Relaxed structures: F-43m InP(110) on Fm-3m Li2S(110)

1 cell of InP(110) on 1 of Li2S(110), with [1-10] along [1-10]; the film is strained by −3.8% and −3.8% in the plane and +3.2% along its normal. The learned potential PET-MAD placed the film on the substrate, for up to three pairs of terminations. DFT then relaxed up to 6 Å on each side of the interface, with the rest of the substrate held and the rest of the film rigid, and the same atoms of each slab alone.

The interface (11 In, 18 Li, 11 P and 9 S atoms), relaxed in r2SCAN+rVV10:
49
Lattice="4.0021 0 0 0 5.6598 0 0 0 53.76" pbc="T T F"
S 0.004 0 6.998
Li 2.003 1.264 7.069
Li 2.004 4.395 7.062
S 2.002 2.831 8.928
Li 0.001 1.399 8.97
Li 0 4.262 8.971
S 0.001 0 10.976
Li 2.001 1.413 10.959
Li 2.003 4.248 10.958
Li 0 1.415 12.95
S 2.001 2.83 12.95
Li 0 4.245 12.95
S 0 0 14.951
Li 2.001 1.415 14.951
Li 2.001 4.245 14.951
Li 0 1.415 16.952
S 2.001 2.83 16.952
Li 0 4.245 16.952
S 4 0 18.943
Li 1.999 1.414 18.943
Li 1.999 4.248 18.944
Li 3.998 1.434 20.92
S 1.997 2.838 20.927
Li 3.998 4.223 20.938
Li 1.995 1.363 22.828
S 3.996 5.644 22.9
Li 1.996 4.211 23.062
P 1.993 2.645 24.983
In 3.994 1.167 25.252
In 1.992 3.816 27.213
P 3.993 5.312 27.251
In 3.991 1.002 29.389
P 1.99 2.498 29.374
In 1.988 3.829 31.528
P 3.991 5.322 31.528
In 3.989 0.999 33.675
P 1.99 2.492 33.675
In 1.988 3.829 35.822
P 3.991 5.322 35.823
In 3.989 0.999 37.969
P 1.99 2.492 37.97
In 1.988 3.829 40.117
P 3.991 5.322 40.117
In 3.992 1.025 42.226
P 1.992 2.524 42.287
P 3.996 5.327 44.365
In 1.995 3.832 44.493
In 3.988 1.417 46.132
P 1.99 2.703 46.809

The strained slab of F-43m InP(110) alone (11 In and 11 P atoms), relaxed in r2SCAN+rVV10:
22
Lattice="4.0021 0 0 0 5.6598 0 0 0 35.84" pbc="T T F"
P 1.985 2.717 6.912
In 3.986 1.426 7.598
In 1.986 3.826 9.226
P 3.988 5.329 9.372
P 1.986 2.534 11.444
In 3.987 1.032 11.511
In 1.984 3.836 13.625
P 3.986 5.329 13.626
In 3.985 1.006 15.773
P 1.985 2.499 15.773
In 1.984 3.836 17.92
P 3.986 5.329 17.92
In 3.985 1.006 20.067
P 1.985 2.499 20.067
In 1.984 3.836 22.214
P 3.986 5.329 22.215
In 3.988 1.032 24.323
P 1.988 2.53 24.385
P 3.991 5.334 26.462
In 1.99 3.838 26.59
In 3.984 1.423 28.229
P 1.985 2.709 28.907
